Relaxed point defects in CoSi (P213)

Each is one defect in a periodic cell, named by the atoms that it adds and removes. Nearby atoms may have rearranged, and its site needn't be the most stable one. Unless it was free, the lattice is the bulk crystal's, which may come from another functional.

P in place of one Co atom (Co35PSi36), relaxed in r2SCAN:
72
Lattice="0 -4.3828 -8.7657 -8.7657 0 4.3828 -4.3828 8.7657 0" pbc="T T T"
Co -4.804 2.763 -7.13
Si -2.589 -2.597 -6.987
Si -4.779 -3.94 -6.162
Si -4.79 0.411 -6.157
Co -7.024 -0.436 -6.114
Co -2.64 -0.44 -6.111
Co -7.014 3.947 -6.125
Si -4.815 4.869 -6.075
Co -10.46 1.698 -4.852
Co -6.087 1.758 -4.867
Co -6.162 -2.643 -4.809
Co -1.765 -2.607 -4.794
Si -3.981 -1.76 -4.791
Si -8.293 2.571 -4.811
Si -3.955 2.628 -4.813
Si -8.365 -1.734 -4.74
Si -10.542 -0.42 -3.965
Si -6.156 -0.382 -3.968
Si -1.789 -0.397 -3.973
Si -10.277 3.882 -4.034
Si -6.152 3.979 -3.973
Co -8.297 0.469 -3.91
Co -3.931 0.473 -3.931
P -12.442 4.464 -3.923
Co -3.922 4.835 -3.926
Co -8.272 4.855 -3.938
Co -4.844 2.648 -2.654
Si -7.04 -2.529 -2.605
Co -9.235 -1.708 -2.605
Co -4.853 -1.728 -2.649
Si -11.338 1.756 -2.608
Si -6.967 1.785 -2.59
Si -2.628 1.81 -2.607
Co -9.173 2.614 -2.617
Si -6.993 6.182 -2.582
Co -4.829 7.026 -2.633
Co -11.44 3.961 -1.86
Si -9.173 0.43 -1.755
Si -4.808 0.423 -1.781
Si -9.171 4.803 -1.79
Si -4.828 4.762 -1.795
Co -7.028 -0.426 -1.713
Co -2.658 -0.432 -1.742
Co -7.026 3.936 -1.73
Co -2.659 3.931 -1.734
Co -1.74 1.743 -0.456
Co -10.515 6.114 -0.47
Si -3.94 6.736 -0.531
Si -8.354 -1.758 -0.383
Co -6.126 1.748 -0.431
Co -10.514 1.77 -0.448
Si -8.348 2.614 -0.395
Si -3.987 2.608 -0.408
Co -6.137 6.124 -0.435
Si -8.382 6.992 -0.417
Si -6.172 -0.4 0.428
Si -10.547 3.973 0.403
Si -6.176 3.97 0.426
Si -6.291 8.359 0.408
Co -8.304 0.468 0.464
Co -3.971 0.476 0.455
Co -8.32 4.844 0.455
Co -3.931 4.796 0.486
Co -9.225 7.054 1.745
Si -6.998 1.798 1.806
Co -4.841 2.644 1.757
Co -9.222 2.651 1.752
Si -11.341 6.157 1.759
Si -6.976 6.17 1.773
Si -9.254 0.442 2.514
Si -9.165 4.789 2.599
Co -11.47 8.318 2.761

P in place of one Si atom (Co36PSi35), relaxed in r2SCAN:
72
Lattice="0 -4.3828 -8.7657 -8.7657 0 4.3828 -4.3828 8.7657 0" pbc="T T T"
Si -2.595 -2.6 -6.984
Co -4.831 2.655 -7.031
Si -4.796 -3.966 -6.159
Si -4.785 0.416 -6.168
Co -7.025 -0.451 -6.124
Co -2.64 -0.458 -6.118
Co -7.035 3.928 -6.118
Si -4.817 4.781 -6.147
Co -6.128 -2.639 -4.808
Co -1.739 -2.643 -4.832
Si -8.368 -1.764 -4.818
Si -3.973 -1.779 -4.79
Co -10.496 1.732 -4.839
Co -6.11 1.748 -4.847
Si -8.351 2.6 -4.796
Si -3.96 2.612 -4.797
Si -10.539 -0.414 -3.965
Si -6.148 -0.379 -3.995
Si -1.782 -0.405 -3.967
Si -10.527 3.948 -3.987
Si -6.162 3.974 -3.969
Co -8.271 -3.889 -3.891
Co -8.302 0.456 -3.927
Co -3.925 0.46 -3.928
Co -8.309 4.84 -3.921
Co -3.925 4.845 -3.926
P -6.972 -2.59 -2.592
Co -9.19 -1.746 -2.64
Co -4.875 -1.75 -2.647
Si -11.364 1.789 -2.6
Si -6.977 1.779 -2.605
Si -2.6 1.783 -2.601
Co -9.212 2.641 -2.644
Co -4.833 2.648 -2.649
Si -6.984 6.164 -2.596
Co -4.841 7.037 -2.631
Co -7.028 -0.495 -1.751
Si -9.171 0.407 -1.78
Si -4.79 0.41 -1.782
Si -9.144 4.772 -1.768
Si -4.787 4.794 -1.775
Co -2.651 -0.458 -1.735
Co -7.015 3.923 -1.731
Co -2.643 3.928 -1.733
Co -11.402 3.96 -1.748
Co -10.499 1.74 -0.459
Co -6.117 1.727 -0.46
Co -1.73 1.736 -0.453
Co -10.515 6.119 -0.494
Co -6.115 6.123 -0.453
Si -8.375 -1.767 -0.378
Si -8.347 2.597 -0.409
Si -3.97 2.603 -0.408
Si -8.355 6.987 -0.409
Si -3.967 6.992 -0.402
Si -6.164 -0.41 0.409
Si -10.546 3.977 0.407
Si -6.156 3.973 0.413
Si -6.158 8.362 0.412
Co -8.307 0.455 0.459
Co -3.927 0.458 0.458
Co -8.306 4.841 0.453
Co -3.92 4.84 0.459
Co -9.222 2.649 1.729
Co -4.838 2.645 1.742
Co -9.228 7.03 1.728
Si -6.98 1.781 1.788
Si -11.369 6.165 1.784
Si -6.982 6.169 1.776
Si -9.17 0.416 2.612
Si -9.174 4.797 2.596
Co -11.411 8.313 2.651

Ga in place of one Co atom (Co35GaSi36), relaxed in r2SCAN:
72
Lattice="0 -4.3828 -8.7657 -8.7657 0 4.3828 -4.3828 8.7657 0" pbc="T T T"
Co -4.824 2.735 -7.103
Si -2.596 -2.611 -6.98
Si -4.807 -3.95 -6.151
Si -4.781 0.416 -6.16
Co -2.631 -0.456 -6.135
Co -7.005 -0.421 -6.138
Co -7.036 3.935 -6.111
Si -4.82 4.783 -6.013
Co -6.096 1.754 -4.851
Co -6.184 -2.652 -4.803
Co -1.756 -2.627 -4.814
Si -3.981 -1.77 -4.801
Si -8.359 -1.63 -4.825
Co -10.491 1.728 -4.831
Si -8.333 2.598 -4.796
Si -3.952 2.606 -4.803
Ga -8.349 -3.964 -3.965
Si -10.533 -0.425 -3.954
Si -6.159 -0.387 -3.967
Si -1.791 -0.421 -3.998
Si -10.398 3.945 -3.976
Si -6.168 3.967 -3.953
Co -8.314 0.475 -3.919
Co -3.927 0.461 -3.94
Co -3.911 4.819 -3.905
Co -8.295 4.852 -3.935
Co -9.183 -1.804 -2.656
Co -4.826 -1.722 -2.652
Co -4.827 7.003 -2.653
Si -11.36 1.788 -2.611
Si -6.971 1.783 -2.595
Si -2.611 1.794 -2.607
Co -9.19 2.63 -2.626
Co -4.829 2.64 -2.645
Si -6.987 6.168 -2.595
Si -6.93 -2.549 -2.549
Co -2.662 -0.44 -1.76
Si -9.18 0.406 -1.783
Si -4.8 0.424 -1.786
Co -11.418 3.961 -1.798
Si -9.162 4.802 -1.779
Si -4.805 4.763 -1.778
Co -7.031 -0.438 -1.727
Co -7.022 3.93 -1.735
Co -2.637 3.91 -1.713
Co -10.506 1.749 -0.461
Si -3.968 6.81 -0.488
Si -8.343 -1.789 -0.403
Co -6.12 1.743 -0.444
Co -1.65 1.668 -0.444
Si -8.348 2.608 -0.413
Si -3.971 2.597 -0.401
Co -10.496 6.114 -0.432
Co -6.144 6.108 -0.445
Si -8.379 6.981 -0.421
Si -6.17 -0.402 0.422
Co -8.299 0.455 0.427
Si -10.541 3.965 0.408
Si -6.166 3.963 0.414
Si -6.337 8.277 0.413
Co -3.963 0.474 0.459
Co -8.313 4.84 0.455
Co -3.925 4.801 0.477
Co -9.216 2.655 1.731
Co -9.232 7.054 1.748
Si -6.996 1.788 1.79
Co -4.84 2.64 1.756
Si -11.353 6.164 1.781
Si -6.984 6.162 1.788
Si -9.261 0.413 2.431
Si -9.179 4.814 2.588
Co -11.485 8.324 2.737

Ga in place of one Si atom (Co36GaSi35), relaxed in r2SCAN:
72
Lattice="0 -4.3828 -8.7657 -8.7657 0 4.3828 -4.3828 8.7657 0" pbc="T T T"
Si -2.609 -2.602 -6.983
Co -4.847 2.64 -7.034
Si -4.787 -3.979 -6.17
Si -4.795 0.408 -6.162
Si -4.79 4.789 -6.175
Co -7.032 -0.462 -6.11
Co -2.656 -0.454 -6.112
Co -7.031 3.923 -6.114
Co -6.097 -2.658 -4.892
Co -1.729 -2.651 -4.846
Si -8.359 -1.792 -4.789
Si -3.97 -1.783 -4.795
Co -10.499 1.732 -4.842
Co -6.12 1.73 -4.836
Si -8.356 2.601 -4.789
Si -3.982 2.594 -4.789
Co -8.339 -3.956 -3.956
Si -10.555 -0.406 -3.98
Si -6.16 -0.416 -3.961
Si -1.779 -0.411 -3.974
Si -10.558 3.976 -3.976
Si -6.165 3.974 -3.973
Co -8.308 0.456 -3.925
Co -3.919 0.462 -3.925
Co -8.309 4.84 -3.925
Co -3.926 4.841 -3.929
Co -9.275 -1.714 -2.659
Co -9.229 2.655 -2.651
Co -4.84 7.028 -2.657
Ga -6.98 -2.598 -2.597
Co -4.782 -1.709 -2.649
Si -11.367 1.772 -2.603
Si -6.988 1.787 -2.599
Si -2.601 1.783 -2.602
Co -4.842 2.652 -2.649
Si -6.98 6.165 -2.605
Si -9.178 0.413 -1.782
Si -4.791 0.416 -1.779
Si -9.182 4.804 -1.776
Si -4.795 4.794 -1.787
Co -2.644 -0.452 -1.732
Co -7.032 -0.398 -1.708
Co -11.425 3.873 -1.714
Co -7.037 3.927 -1.735
Co -2.652 3.925 -1.736
Co -10.493 1.729 -0.454
Co -6.113 1.742 -0.451
Co -1.741 1.731 -0.463
Co -6.117 6.112 -0.46
Si -8.345 -1.776 -0.418
Si -8.358 2.606 -0.409
Si -3.972 2.602 -0.413
Co -10.473 6.116 -0.399
Si -8.349 6.984 -0.407
Si -3.977 6.981 -0.416
Si -6.161 -0.407 0.415
Si -10.547 3.971 0.412
Si -6.165 3.973 0.408
Si -6.166 8.351 0.408
Co -8.311 0.466 0.462
Co -3.922 0.458 0.459
Co -8.302 4.837 0.467
Co -3.928 4.841 0.454
Co -9.224 2.651 1.736
Co -4.836 2.656 1.725
Co -9.213 7.033 1.741
Si -6.985 1.785 1.774
Si -11.365 6.162 1.782
Si -6.983 6.161 1.786
Si -9.179 0.406 2.598
Si -9.174 4.791 2.606
Co -11.417 8.302 2.643

Bi in place of one Co atom (BiCo35Si36), relaxed in r2SCAN:
72
Lattice="0 -4.3828 -8.7657 -8.7657 0 4.3828 -4.3828 8.7657 0" pbc="T T T"
Co -4.842 2.67 -7.067
Si -2.597 -2.603 -6.984
Si -4.801 -3.936 -6.158
Co -6.988 -0.414 -6.146
Co -2.632 -0.445 -6.141
Si -4.781 0.414 -6.15
Co -7.025 3.943 -6.104
Si -4.852 4.733 -5.881
Si -8.41 -1.498 -4.861
Co -6.162 -2.628 -4.798
Co -1.77 -2.611 -4.807
Si -3.979 -1.761 -4.81
Co -10.477 1.741 -4.826
Co -6.099 1.753 -4.83
Si -8.3 2.591 -4.801
Si -3.942 2.592 -4.796
Bi -8.375 -3.985 -3.988
Si -6.16 -0.379 -3.958
Si -1.81 -0.439 -4.024
Si -10.268 3.908 -4.021
Si -10.54 -0.417 -3.943
Co -8.322 0.502 -3.907
Co -3.932 0.458 -3.941
Si -6.177 3.958 -3.925
Co -3.904 4.807 -3.878
Co -8.268 4.862 -3.943
Co -4.797 -1.708 -2.651
Co -4.823 6.996 -2.656
Co -9.182 -1.78 -2.632
Si -11.357 1.79 -2.604
Si -6.968 1.784 -2.583
Si -2.641 1.821 -2.614
Co -9.175 2.619 -2.604
Co -4.828 2.635 -2.64
Si -6.981 6.171 -2.592
Si -6.866 -2.486 -2.488
Co -2.668 -0.432 -1.772
Si -9.185 0.414 -1.777
Si -4.801 0.436 -1.785
Co -11.391 3.959 -1.773
Si -4.829 4.735 -1.784
Si -9.156 4.802 -1.781
Co -7.02 -0.414 -1.715
Co -7.022 3.935 -1.732
Co -2.638 3.936 -1.715
Si -3.94 6.664 -0.568
Co -1.716 1.705 -0.469
Si -8.337 -1.791 -0.4
Co -10.504 1.748 -0.442
Co -6.122 1.753 -0.44
Si -8.344 2.613 -0.41
Si -3.974 2.603 -0.402
Co -10.485 6.114 -0.41
Co -6.154 6.1 -0.439
Si -8.394 6.962 -0.446
Si -6.164 -0.397 0.428
Co -8.289 0.459 0.396
Si -10.534 3.96 0.417
Si -6.167 3.954 0.417
Co -8.312 4.831 0.448
Si -6.483 8.192 0.437
Co -3.993 0.488 0.459
Co -3.926 4.768 0.489
Co -9.213 2.664 1.738
Co -9.197 7.053 1.74
Si -6.992 1.786 1.79
Co -4.839 2.64 1.76
Si -6.984 6.133 1.806
Si -11.327 6.163 1.759
Si -9.35 0.439 2.284
Si -9.184 4.845 2.57
Co -11.447 8.303 2.677

Bi in place of one Si atom (BiCo36Si35), relaxed in r2SCAN:
72
Lattice="0 -4.3828 -8.7657 -8.7657 0 4.3828 -4.3828 8.7657 0" pbc="T T T"
Si -2.627 -2.606 -6.983
Co -4.849 2.624 -7.041
Si -4.786 -3.982 -6.177
Si -4.789 0.417 -6.174
Co -7.022 -0.458 -6.114
Co -2.656 -0.446 -6.112
Co -7.049 3.918 -6.115
Si -4.871 4.718 -6.15
Co -6.08 -2.652 -4.938
Si -8.431 -1.765 -4.867
Co -1.738 -2.646 -4.842
Si -3.958 -1.781 -4.808
Co -10.499 1.714 -4.849
Co -6.12 1.764 -4.849
Si -8.35 2.589 -4.787
Si -3.981 2.596 -4.787
Co -8.387 -4.003 -4.001
Si -10.567 -0.408 -3.986
Si -1.792 -0.406 -3.966
Si -6.103 -0.327 -4.007
Si -10.531 3.895 -4.046
Si -6.172 3.979 -3.965
Co -8.3 0.444 -3.926
Co -3.916 0.476 -3.94
Co -8.322 4.837 -3.916
Co -3.93 4.849 -3.944
Co -9.324 -1.699 -2.652
Co -4.715 -1.669 -2.65
Co -4.833 2.655 -2.652
Bi -6.978 -2.594 -2.595
Si -11.367 1.756 -2.609
Si -6.982 1.799 -2.606
Si -2.605 1.785 -2.605
Co -9.223 2.646 -2.646
Si -6.971 6.157 -2.601
Co -4.855 7.022 -2.629
Si -9.191 0.424 -1.782
Si -4.773 0.445 -1.773
Si -4.79 4.792 -1.787
Co -2.642 -0.441 -1.734
Co -7.031 -0.329 -1.669
Co -11.416 3.826 -1.703
Co -7.002 3.916 -1.734
Co -2.652 3.927 -1.744
Si -9.094 4.757 -1.72
Co -10.493 1.73 -0.45
Co -1.762 1.731 -0.464
Co -6.124 6.105 -0.454
Co -6.107 1.753 -0.44
Si -8.347 2.596 -0.409
Si -3.971 2.607 -0.413
Si -8.323 6.988 -0.389
Si -3.984 6.964 -0.425
Si -8.393 -1.72 -0.332
Co -10.433 6.116 -0.331
Si -6.154 -0.39 0.44
Si -10.549 3.96 0.421
Si -6.153 3.97 0.414
Co -3.929 4.836 0.445
Si -6.182 8.338 0.404
Co -8.327 0.472 0.474
Co -3.925 0.455 0.458
Co -8.289 4.821 0.475
Co -9.231 2.647 1.724
Co -4.828 2.658 1.726
Si -6.987 1.79 1.762
Si -11.374 6.157 1.794
Si -6.984 6.157 1.781
Co -9.205 7.029 1.752
Si -9.198 0.405 2.591
Si -9.171 4.794 2.597
Co -11.423 8.299 2.63

Al in place of one Co atom (AlCo35Si36), relaxed in r2SCAN:
72
Lattice="0 -4.3828 -8.7657 -8.7657 0 4.3828 -4.3828 8.7657 0" pbc="T T T"
Co -4.82 2.754 -7.108
Si -2.591 -2.614 -6.978
Si -4.777 0.417 -6.16
Si -4.804 -3.949 -6.147
Co -2.625 -0.457 -6.135
Co -7.003 -0.416 -6.14
Co -7.041 3.932 -6.106
Si -4.817 4.791 -6.017
Co -6.09 1.756 -4.856
Co -6.192 -2.655 -4.803
Co -1.756 -2.627 -4.811
Si -3.977 -1.769 -4.799
Si -8.349 -1.633 -4.823
Co -10.484 1.722 -4.834
Si -8.334 2.599 -4.794
Si -3.949 2.61 -4.802
Al -8.332 -3.949 -3.95
Si -10.527 -0.424 -3.953
Si -6.155 -0.384 -3.968
Si -1.786 -0.417 -3.995
Si -10.4 3.946 -3.969
Si -6.164 3.969 -3.953
Co -8.308 0.475 -3.918
Co -3.923 0.463 -3.94
Co -3.908 4.822 -3.905
Co -8.293 4.853 -3.932
Co -9.181 -1.813 -2.659
Co -4.824 -1.719 -2.652
Co -4.825 7.004 -2.654
Si -11.357 1.791 -2.615
Si -6.966 1.784 -2.595
Si -2.605 1.792 -2.606
Co -9.184 2.63 -2.626
Co -4.826 2.643 -2.644
Si -6.984 6.169 -2.593
Si -6.927 -2.547 -2.548
Co -2.661 -0.439 -1.76
Si -9.176 0.408 -1.783
Si -4.796 0.426 -1.786
Co -11.42 3.962 -1.808
Si -9.158 4.804 -1.777
Si -4.8 4.766 -1.775
Co -7.029 -0.436 -1.725
Co -7.018 3.93 -1.734
Co -2.635 3.905 -1.71
Co -10.505 1.752 -0.464
Si -3.967 6.825 -0.477
Si -8.341 -1.787 -0.401
Co -6.116 1.744 -0.442
Co -1.629 1.663 -0.442
Si -8.346 2.609 -0.413
Si -3.969 2.599 -0.398
Co -10.492 6.116 -0.431
Co -6.142 6.107 -0.445
Si -8.374 6.986 -0.417
Si -6.167 -0.399 0.423
Co -8.296 0.457 0.431
Si -10.54 3.968 0.406
Si -6.163 3.965 0.416
Si -6.32 8.289 0.412
Co -3.956 0.477 0.46
Co -8.31 4.843 0.455
Co -3.921 4.805 0.479
Co -9.217 2.66 1.723
Co -9.236 7.058 1.749
Si -6.997 1.79 1.793
Co -4.838 2.639 1.759
Si -11.354 6.165 1.786
Si -6.981 6.168 1.785
Si -9.248 0.412 2.446
Si -9.175 4.812 2.588
Co -11.488 8.326 2.756

Al in place of one Si atom (AlCo36Si35), relaxed in r2SCAN:
72
Lattice="0 -4.3828 -8.7657 -8.7657 0 4.3828 -4.3828 8.7657 0" pbc="T T T"
Si -2.605 -2.6 -6.981
Co -4.843 2.643 -7.032
Si -4.783 -3.976 -6.167
Si -4.793 0.409 -6.16
Si -4.777 4.798 -6.177
Co -7.029 -0.459 -6.11
Co -2.652 -0.452 -6.112
Co -7.024 3.926 -6.113
Co -6.097 -2.654 -4.883
Co -1.725 -2.65 -4.845
Si -8.347 -1.793 -4.779
Si -3.966 -1.78 -4.794
Co -10.496 1.737 -4.84
Co -6.117 1.728 -4.833
Si -8.352 2.605 -4.787
Si -3.979 2.596 -4.787
Co -8.338 -3.957 -3.957
Si -10.55 -0.404 -3.979
Si -6.163 -0.425 -3.953
Si -1.775 -0.411 -3.975
Si -10.558 3.987 -3.967
Si -6.161 3.976 -3.972
Co -8.306 0.458 -3.922
Co -3.917 0.462 -3.923
Co -8.305 4.843 -3.925
Co -3.921 4.841 -3.927
Co -9.264 -1.716 -2.656
Co -4.834 7.03 -2.661
Al -6.984 -2.603 -2.603
Co -4.785 -1.709 -2.647
Si -11.364 1.775 -2.601
Si -6.985 1.789 -2.597
Si -2.597 1.784 -2.601
Co -9.226 2.657 -2.649
Co -4.839 2.655 -2.647
Si -6.977 6.168 -2.604
Si -9.174 0.416 -1.78
Si -4.787 0.417 -1.777
Si -9.189 4.812 -1.782
Si -4.792 4.796 -1.786
Co -7.027 -0.403 -1.709
Co -2.64 -0.45 -1.731
Co -11.419 3.882 -1.716
Co -7.037 3.931 -1.735
Co -2.648 3.927 -1.734
Co -10.491 1.731 -0.453
Co -6.109 1.746 -0.45
Co -1.735 1.733 -0.461
Co -6.113 6.114 -0.458
Si -8.335 -1.781 -0.428
Si -8.356 2.609 -0.409
Si -3.968 2.604 -0.411
Co -10.471 6.12 -0.404
Si -8.346 6.986 -0.407
Si -3.972 6.98 -0.417
Si -6.157 -0.405 0.416
Si -10.542 3.972 0.415
Si -6.163 3.976 0.409
Si -6.165 8.352 0.411
Co -8.305 0.467 0.461
Co -3.918 0.46 0.46
Co -8.301 4.841 0.467
Co -3.924 4.843 0.456
Co -9.219 2.652 1.74
Co -4.834 2.658 1.727
Co -9.209 7.036 1.744
Si -6.981 1.787 1.775
Si -11.36 6.165 1.782
Si -6.98 6.162 1.788
Si -9.176 0.408 2.595
Si -9.17 4.793 2.609
Co -11.413 8.306 2.646
